Relaxed structures: P63/mmc Mg(0001) on P4/mmm FePd(001)

5 cells of Mg(0001) on 6 of FePd(001), with [1-100] along [100]; the film is strained by +3.1% and −0.8% in the plane and −0.5% along its normal. The learned potential PET-MAD placed the film on the substrate, for up to three pairs of terminations. DFT then relaxed up to 6 Å on each side of the interface, with the rest of the substrate held and the rest of the film rigid, and the same atoms of each slab alone.

The interface (Fe24Mg25Pd24), relaxed in r2SCAN+rVV10:
73
Lattice="-5.3998 0 0 -2.6999 -8.0997 0 0 0 40.32" pbc="T T F"
Pd -6.75 -6.75 7.383
Pd -4.05 -6.75 7.383
Pd -4.05 -4.05 7.383
Pd -1.35 -4.05 7.383
Pd -4.05 -1.35 7.383
Pd -1.35 -1.35 7.383
Fe -5.4 -5.4 9.244
Fe -2.7 -5.4 9.244
Fe -5.4 -2.7 9.244
Fe -2.7 -2.7 9.244
Fe -2.7 0 9.244
Fe 0 0 9.244
Pd -6.75 -6.75 11.105
Pd -4.05 -6.75 11.105
Pd -4.05 -4.05 11.105
Pd -1.35 -4.05 11.105
Pd -4.05 -1.35 11.105
Pd -1.35 -1.35 11.105
Fe -5.4 -5.4 12.965
Fe -2.7 -5.4 12.965
Fe -5.4 -2.7 12.965
Fe -2.7 -2.7 12.965
Fe -2.7 0 12.965
Fe 0 0 12.965
Pd -6.75 -6.75 14.826
Pd -4.05 -6.75 14.826
Pd -4.05 -4.05 14.826
Pd -1.35 -4.05 14.826
Pd -4.05 -1.35 14.826
Pd -1.35 -1.35 14.826
Fe -8.079 -8.094 16.691
Fe -5.42 -8.094 16.688
Fe -5.406 -5.405 16.687
Fe -2.693 -5.404 16.686
Fe -5.386 -2.702 16.688
Fe -2.714 -2.7 16.683
Pd -4.052 -6.744 18.517
Pd -6.751 -4.058 18.533
Pd -1.352 -1.351 18.497
Pd -6.75 -6.753 18.595
Pd -4.048 -4.043 18.555
Pd -4.047 -1.348 18.596
Fe -5.311 -8.09 20.405
Fe -5.363 -5.36 20.404
Fe -2.733 -5.428 20.409
Fe -5.474 -2.677 20.389
Fe -2.622 -2.715 20.401
Fe -0.102 -0.026 20.39
Mg -4.091 -6.465 22.599
Mg -6.777 -4.54 22.617
Mg -1.396 -1.432 22.583
Mg -6.781 -7.875 22.688
Mg -4.074 -3.254 22.651
Mg -2.291 -6.282 25.232
Mg -4.99 -4.726 25.241
Mg -2.279 -3.05 25.247
Mg -4.986 -1.464 25.222
Mg -4.973 -7.944 25.256
Mg -6.838 -7.944 27.826
Mg -4.138 -6.324 27.826
Mg -6.838 -4.704 27.826
Mg -4.138 -3.084 27.826
Mg -1.439 -1.464 27.826
Mg -4.984 -7.944 30.407
Mg -2.284 -6.324 30.407
Mg -4.984 -4.704 30.407
Mg -2.284 -3.084 30.407
Mg -4.984 -1.464 30.407
Mg -6.837 -7.945 33.008
Mg -4.137 -6.325 33.008
Mg -6.837 -4.705 33.008
Mg -4.137 -3.085 33.008
Mg -1.437 -1.465 33.008

The strained slab of P63/mmc Mg(0001) alone (Mg25), relaxed in r2SCAN+rVV10:
25
Lattice="-5.3998 0 0 -2.6999 -8.0997 0 0 0 24" pbc="T T F"
Mg -6.847 -7.957 6.774
Mg -4.146 -6.336 6.774
Mg -6.846 -4.717 6.774
Mg -4.146 -3.097 6.773
Mg -1.447 -1.477 6.773
Mg -4.992 -7.949 9.419
Mg -2.292 -6.329 9.419
Mg -4.992 -4.709 9.419
Mg -2.292 -3.089 9.419
Mg -4.992 -1.469 9.419
Mg -6.853 -7.953 11.998
Mg -4.153 -6.333 11.998
Mg -6.853 -4.713 11.998
Mg -4.153 -3.094 11.998
Mg -1.453 -1.474 11.998
Mg -4.999 -7.954 14.579
Mg -2.299 -6.334 14.579
Mg -4.999 -4.714 14.579
Mg -2.299 -3.094 14.579
Mg -4.999 -1.474 14.579
Mg -6.851 -7.955 17.18
Mg -4.152 -6.335 17.18
Mg -6.851 -4.715 17.18
Mg -4.152 -3.095 17.18
Mg -1.452 -1.475 17.18

The interface (Fe24Mg25Pd24), relaxed in r2SCAN+rVV10:
73
Lattice="-5.3998 0 0 -2.6999 -8.0997 0 0 0 40.32" pbc="T T F"
Fe -5.4 -5.4 7.439
Fe -2.7 -5.4 7.439
Fe -5.4 -2.7 7.439
Fe -2.7 -2.7 7.439
Fe -2.7 0 7.439
Fe 0 0 7.439
Pd -6.75 -6.75 9.3
Pd -4.05 -6.75 9.3
Pd -4.05 -4.05 9.3
Pd -1.35 -4.05 9.3
Pd -4.05 -1.35 9.3
Pd -1.35 -1.35 9.3
Fe -5.4 -5.4 11.16
Fe -2.7 -5.4 11.16
Fe -5.4 -2.7 11.16
Fe -2.7 -2.7 11.16
Fe -2.7 0 11.16
Fe 0 0 11.16
Pd -6.75 -6.75 13.021
Pd -4.05 -6.75 13.021
Pd -4.05 -4.05 13.021
Pd -1.35 -4.05 13.021
Pd -4.05 -1.35 13.021
Pd -1.35 -1.35 13.021
Fe -5.4 -5.4 14.882
Fe -2.7 -5.4 14.882
Fe -5.4 -2.7 14.882
Fe -2.7 -2.7 14.882
Fe -2.7 0 14.882
Fe 0 0 14.882
Pd -6.75 -6.75 16.735
Pd -4.048 -6.749 16.742
Pd -4.048 -4.051 16.741
Pd -1.351 -4.05 16.735
Pd -4.049 -1.351 16.737
Pd -1.349 -1.349 16.738
Fe -5.404 -8.096 18.582
Fe -5.405 -5.401 18.578
Fe -2.691 -5.4 18.605
Fe -5.402 -2.705 18.582
Fe -2.695 -2.698 18.594
Fe -5.393 -0.003 18.596
Pd -6.735 -6.756 20.417
Pd -4.063 -6.75 20.406
Pd -4.063 -4.05 20.404
Pd -6.736 -4.044 20.415
Pd -4.047 -1.358 20.402
Pd -1.35 -1.345 20.401
Mg -5.413 -5.367 22.372
Mg -5.409 -2.28 22.437
Mg -2.711 -0.334 22.412
Mg -2.709 -7.075 22.578
Mg -2.709 -3.587 22.553
Mg -6.272 -6.951 25.109
Mg -3.593 -5.337 25.093
Mg -6.28 -3.743 25.107
Mg -3.598 -2.068 25.103
Mg -0.902 -0.519 25.102
Mg -2.744 -6.974 27.675
Mg -5.444 -5.354 27.675
Mg -2.744 -3.734 27.675
Mg -5.444 -2.114 27.675
Mg -2.744 -0.494 27.675
Mg -6.289 -6.974 30.256
Mg -3.59 -5.355 30.256
Mg -6.289 -3.735 30.256
Mg -3.59 -2.115 30.256
Mg -0.89 -0.495 30.256
Mg -2.742 -6.975 32.857
Mg -5.442 -5.356 32.857
Mg -2.742 -3.736 32.857
Mg -5.442 -2.116 32.857
Mg -2.742 -0.496 32.857
